Relaxed structures: PdAl4Si

Films of PdAl4Si with (110) faces were cut to different thicknesses. Each has the bulk's composition, and bare surfaces. Indices refer to the conventional cell of the ordered crystal (I41/amd). The in-plane lattice was held at the bulk's, and all atoms relaxed.

The (110) surface of PdAl4Si (I41/amd), 4.2 Å film, relaxed in r2SCAN:
12
Lattice="7.2374 0.0011 0 -2.3484 6.8458 0 0 0 15.1842" pbc="T T F"
Si 2.444 3.423 6.37
Al 2.464 0.741 6.522
Al 2.425 6.106 6.522
Pd 0 0 6.675
Al 0.137 2.485 6.691
Al 4.752 4.362 6.691
Al 5.926 0.939 8.494
Pd -1.174 3.423 8.509
Al -1.037 5.908 8.494
Al 3.599 2.683 8.662
Al 1.29 4.164 8.662
Si 3.619 0.001 8.815

The (110) surface of PdAl4Si (I41/amd), 4.2 Å film, relaxed in PBEsol:
12
Lattice="7.2299 0.0002 0 -2.3469 6.8384 0 0 0 15.1842" pbc="T T F"
Si 2.441 3.419 6.371
Al 2.446 0.749 6.544
Al 2.437 6.089 6.544
Pd 0 0 6.662
Al 0.098 2.493 6.657
Al 4.785 4.346 6.657
Al 5.958 0.926 8.527
Pd -1.173 3.419 8.522
Al -1.076 5.912 8.527
Al 3.61 2.67 8.64
Al 1.273 4.168 8.64
Si 3.615 0 8.813

The (110) surface of PdAl4Si (I41/amd), 6.3 Å film, relaxed in r2SCAN:
18
Lattice="7.2374 0.0011 0 -2.3484 6.8458 0 0 0 17.2849" pbc="T T F"
Al 2.384 0.751 6.467
Si 2.444 3.423 6.505
Al 2.505 6.096 6.467
Pd 0 0 6.607
Al 0.03 2.513 6.622
Al 4.859 4.334 6.622
Si 3.619 0.001 8.642
Al 6.088 0.838 8.64
Al 3.609 2.608 8.645
Pd -1.174 3.423 8.642
Al 1.28 4.239 8.645
Al -1.199 6.009 8.64
Al 0.077 2.579 10.663
Pd 2.444 3.423 10.678
Al 4.812 4.268 10.663
Si 0 0 10.779
Al 2.508 0.925 10.818
Al 2.381 5.922 10.818

The (110) surface of PdAl4Si (I41/amd), 6.3 Å film, relaxed in PBEsol:
18
Lattice="7.2299 0.0002 0 -2.3469 6.8384 0 0 0 17.2849" pbc="T T F"
Al 2.374 0.756 6.477
Si 2.441 3.419 6.469
Al 2.509 6.083 6.477
Pd 0 0 6.624
Al 0.015 2.509 6.613
Al 4.868 4.329 6.613
Si 3.615 0 8.642
Al 3.605 2.606 8.622
Pd -1.173 3.419 8.642
Al 1.278 4.233 8.622
Al 6.083 0.837 8.663
Al -1.2 6.002 8.663
Al 0.073 2.59 10.671
Pd 2.441 3.419 10.661
Al 4.81 4.248 10.671
Si 0 0 10.816
Al 2.497 0.929 10.808
Al 2.386 5.91 10.808

The (110) surface of PdAl4Si (I41/amd), 8.4 Å film, relaxed in r2SCAN:
24
Lattice="7.2374 0.0011 0 -2.3484 6.8458 0 0 0 19.3856" pbc="T T F"
Al 2.402 0.718 6.455
Si 2.444 3.423 6.508
Al 2.487 6.129 6.455
Pd 0 0 6.593
Al 0.053 2.505 6.59
Al 4.836 4.342 6.59
Al 6.064 0.877 8.571
Pd -1.174 3.423 8.614
Al -1.175 5.97 8.571
Si 3.619 0.001 8.711
Al 3.63 2.642 8.654
Al 1.259 4.204 8.654
Si 0 0 10.675
Al 0.011 2.642 10.732
Al 4.878 4.205 10.732
Al 2.445 0.877 10.814
Pd 2.444 3.423 10.771
Al 2.444 5.97 10.814
Pd 3.619 0.001 12.793
Al 3.671 2.505 12.796
Al 1.218 4.341 12.796
Al 6.021 0.719 12.93
Si -1.174 3.423 12.878
Al -1.132 6.128 12.93

The (110) surface of PdAl4Si (I41/amd), 8.4 Å film, relaxed in PBEsol:
24
Lattice="7.2299 0.0002 0 -2.3469 6.8384 0 0 0 19.3856" pbc="T T F"
Al 2.395 0.726 6.459
Si 2.441 3.419 6.49
Al 2.488 6.113 6.459
Pd 0 0 6.6
Al 0.036 2.505 6.584
Al 4.847 4.334 6.584
Al 6.059 0.874 8.584
Al 3.623 2.637 8.646
Pd -1.173 3.419 8.623
Al 1.26 4.202 8.646
Al -1.176 5.965 8.584
Si 3.615 0 8.7
Si 0 0 10.685
Al 0.008 2.637 10.74
Al 4.875 4.202 10.74
Al 2.444 0.874 10.802
Pd 2.441 3.419 10.762
Al 2.439 5.965 10.802
Pd 3.615 0 12.786
Al 3.651 2.505 12.801
Al 1.232 4.334 12.801
Al 6.01 0.726 12.927
Si -1.173 3.419 12.896
Al -1.127 6.113 12.927

The (110) surface of PdAl4Si (I41/amd), 10.5 Å film, relaxed in r2SCAN:
30
Lattice="7.2374 0.0011 0 -2.3484 6.8458 0 0 0 21.4864" pbc="T T F"
Si 2.444 3.423 6.442
Al 2.4 0.733 6.467
Al 2.489 6.114 6.467
Pd 0 0 6.636
Al 0.072 2.498 6.59
Al 4.816 4.348 6.59
Al 6.054 0.886 8.593
Al 3.613 2.632 8.611
Pd -1.174 3.423 8.598
Al 1.276 4.214 8.611
Al -1.165 5.961 8.593
Si 3.619 0.001 8.718
Si 0 0 10.743
Al 0.06 2.623 10.656
Pd 2.444 3.423 10.743
Al 4.829 4.224 10.656
Al 2.461 0.908 10.83
Al 2.427 5.938 10.83
Si -1.174 3.423 12.768
Pd 3.619 0.001 12.888
Al 6.016 0.833 12.893
Al 3.572 2.575 12.875
Al 1.317 4.271 12.875
Al -1.127 6.013 12.893
Pd 0 0 14.851
Al 2.34 0.88 14.897
Al 2.549 5.967 14.897
Al -0.086 2.508 15.02
Si 2.444 3.423 15.044
Al 4.975 4.339 15.02

The (110) surface of PdAl4Si (I41/amd), 10.5 Å film, relaxed in PBEsol:
30
Lattice="7.2299 0.0002 0 -2.3469 6.8384 0 0 0 21.4864" pbc="T T F"
Si 2.441 3.419 6.429
Al 2.393 0.739 6.474
Al 2.49 6.099 6.474
Pd 0 0 6.639
Al 0.055 2.5 6.582
Al 4.828 4.339 6.582
Al 6.048 0.883 8.603
Al 3.607 2.628 8.607
Pd -1.173 3.419 8.604
Al 1.276 4.21 8.607
Al -1.165 5.956 8.603
Si 3.615 0 8.714
Si 0 0 10.743
Al 0.059 2.619 10.661
Pd 2.441 3.419 10.743
Al 4.824 4.22 10.661
Al 2.458 0.906 10.825
Al 2.425 5.933 10.825
Si -1.173 3.419 12.772
Pd 3.615 0 12.882
Al 6.012 0.831 12.883
Al 3.568 2.574 12.88
Al 1.315 4.265 12.88
Al -1.129 6.007 12.883
Pd 0 0 14.847
Al 2.347 0.863 14.904
Al 2.536 5.975 14.904
Al -0.078 2.503 15.013
Al 4.961 4.335 15.013
Si 2.441 3.419 15.058
